Relaxed surfaces of KSnP (P63mc)

Miller indices refer to the conventional cell with roughly a = 4.0 Å, c = 12.8 Å. A slab's termination, or an adsorbate's site, needn't be the most stable one. Unless it was free, the lattice is the bulk crystal's, which may come from another functional.

A (0001) slab (4 K, 4 P and 4 Sn atoms), relaxed in r2SCAN+rVV10 with the first 4 atoms held:
12
Lattice="3.989 0 0 0 6.9092 0 0 0 28.2025" pbc="T T F"
K 0 2.303 14.101
K 1.995 5.758 14.101
P 1.995 1.152 16.321
P 0 4.606 16.321
K 1.995 1.21 8.133
P 1.995 5.732 10.035
P 0 2.317 10.143
Sn 1.995 3.494 11.346
Sn 0 6.864 11.32
Sn 1.995 3.426 17.533
Sn 0 0.037 17.619
K 0 4.546 20.059

A (10-10) slab (8 K, 8 P and 8 Sn atoms), relaxed in r2SCAN+rVV10:
24
Lattice="3.989 0 0 0 12.6425 0 0 0 29.3783" pbc="T T F"
Sn 0 9.987 8.37
K 1.995 0.494 8.645
P 1.995 8.423 8.825
K 0 6 9.746
P 0 2.446 10.041
Sn 1.995 9.753 11.178
Sn 1.995 3.434 11.318
P 0 8.41 12.246
K 0 0.086 12.263
K 1.995 6.195 13.514
P 1.995 2.19 13.671
Sn 0 9.727 14.528
Sn 0 3.406 14.85
P 1.995 8.511 15.707
K 1.995 12.517 15.864
P 0 2.089 17.133
K 0 6.407 17.116
Sn 1.995 9.756 18.06
Sn 1.995 3.432 18.201
P 0 8.768 19.337
K 0 12.321 19.632
P 1.995 2.102 20.553
K 1.995 6.815 20.733
Sn 0 3.666 21.008

A (0001) slab (2 K, 2 P and 2 Sn atoms), relaxed in r2SCAN+rVV10 with the first 3 atoms held:
6
Lattice="3.989 0 0 -1.9945 3.4546 0 0 0 25.3646" pbc="T T F"
P 0 2.303 10
Sn 0 0 11.263
K 0 2.303 14.101
K 1.995 1.152 7.839
P 1.995 1.152 16.236
Sn 0 0 17.509

A (10-11) slab (20 K, 20 P and 20 Sn atoms), relaxed in r2SCAN+rVV10 with the first 30 atoms held:
60
Lattice="7.978 0 0 1.9945 13.106 0 0 0 32.222" pbc="T T F"
Sn 1.995 8.557 12.586
Sn 5.984 8.557 12.586
P 1.995 0.633 12.808
P 5.984 0.633 12.808
P 3.989 7.034 13.364
P 7.978 7.034 13.364
K 1.995 4.59 13.889
K 5.984 4.59 13.889
Sn 3.989 1.549 14.252
Sn 7.978 1.549 14.252
K 3.989 10.991 14.445
K 7.978 10.991 14.445
Sn 3.989 7.646 15.918
Sn 7.978 7.646 15.918
P 1.995 12.829 16.141
P 5.984 12.829 16.141
P 1.995 6.124 16.696
P 5.984 6.124 16.696
K 3.989 3.679 17.222
K 7.978 3.679 17.222
Sn 1.995 0.638 17.585
Sn 5.984 0.638 17.585
K 1.995 10.08 17.777
K 5.984 10.08 17.777
Sn 1.995 6.736 19.251
Sn 5.984 6.736 19.251
P 3.989 11.918 19.473
P 7.978 11.918 19.473
P 3.989 5.213 20.028
P 7.978 5.213 20.028
K 1.995 1.686 7.254
P 4.018 2.076 9.459
P 7.95 2.08 9.458
Sn 3.986 9.438 9.873
Sn 7.981 9.429 9.895
P 1.998 7.813 9.999
P 5.98 7.821 9.998
K 3.996 5.372 10.289
K 7.97 5.377 10.289
K 1.971 12.299 10.796
K 6.007 12.294 10.798
Sn 1.995 2.477 10.95
Sn 5.984 2.574 11.018
K 2.002 2.805 20.702
K 5.976 2.85 20.805
Sn 1.989 12.894 20.909
Sn 5.99 12.819 20.964
K 3.941 9.086 21.191
K 8.024 9.086 21.191
Sn 3.95 5.787 22.618
Sn 8.018 5.779 22.618
P 1.994 11.015 22.84
P 5.98 10.905 22.891
P 1.996 4.417 23.493
P 5.983 4.543 23.603
Sn 4.003 12.333 23.748
Sn 7.958 12.367 23.689
K 7.966 2.234 24.336
K 4 2.264 24.412
K 5.984 7.807 24.595

A (11-20) slab (12 K, 12 P and 12 Sn atoms), relaxed in r2SCAN+rVV10:
36
Lattice="6.9092 0 0 0 12.6425 0 0 0 25.5325" pbc="T T F"
K 4.356 6.208 7.409
K 2.553 12.529 7.409
P 4.535 2.454 7.786
P 2.374 8.775 7.786
Sn 6.622 3.651 8.384
Sn 0.287 9.972 8.384
K 5.653 0.163 9.675
P 1.229 2.023 9.692
K 1.257 6.484 9.675
P 5.68 8.344 9.692
Sn 3.372 3.517 9.85
Sn 3.537 9.838 9.85
Sn 0.018 3.396 11.673
Sn 6.892 9.717 11.673
P 4.585 2.206 11.828
K 4.622 6.221 11.79
P 2.324 8.527 11.828
K 2.287 12.542 11.79
P 1.131 2.206 13.704
K 1.168 6.221 13.742
P 5.778 8.527 13.704
K 5.742 12.542 13.742
Sn 3.472 3.396 13.86
Sn 3.437 9.717 13.86
Sn 6.826 3.517 15.682
Sn 0.083 9.838 15.682
P 4.684 2.023 15.841
P 2.225 8.344 15.841
K 2.198 0.163 15.857
K 4.711 6.484 15.857
Sn 3.167 3.651 17.149
Sn 3.742 9.972 17.149
P 1.08 2.454 17.747
P 5.829 8.775 17.747
K 0.901 6.208 18.124
K 6.008 12.529 18.124

A (0001) slab (6 K, 6 P and 6 Sn atoms), relaxed in r2SCAN+rVV10 with the first 6 atoms held:
18
Lattice="6.9092 0 0 3.4546 5.9835 0 0 0 28.2025" pbc="T T F"
K 2.303 0 14.101
K 5.758 1.995 14.101
K 2.303 3.989 14.101
P 4.606 0 16.321
P 1.152 1.995 16.321
P 4.606 3.989 16.321
K 4.606 0 7.938
K 1.152 1.995 7.938
P 5.741 2.024 9.931
P 2.337 3.989 9.931
P 5.741 5.954 9.931
Sn 6.9 0.016 11.197
Sn 3.446 1.979 11.197
Sn 6.927 3.989 11.197
Sn 6.89 0.034 17.593
Sn 3.435 1.961 17.593
Sn 6.948 3.989 17.593
K 4.606 3.989 20.06
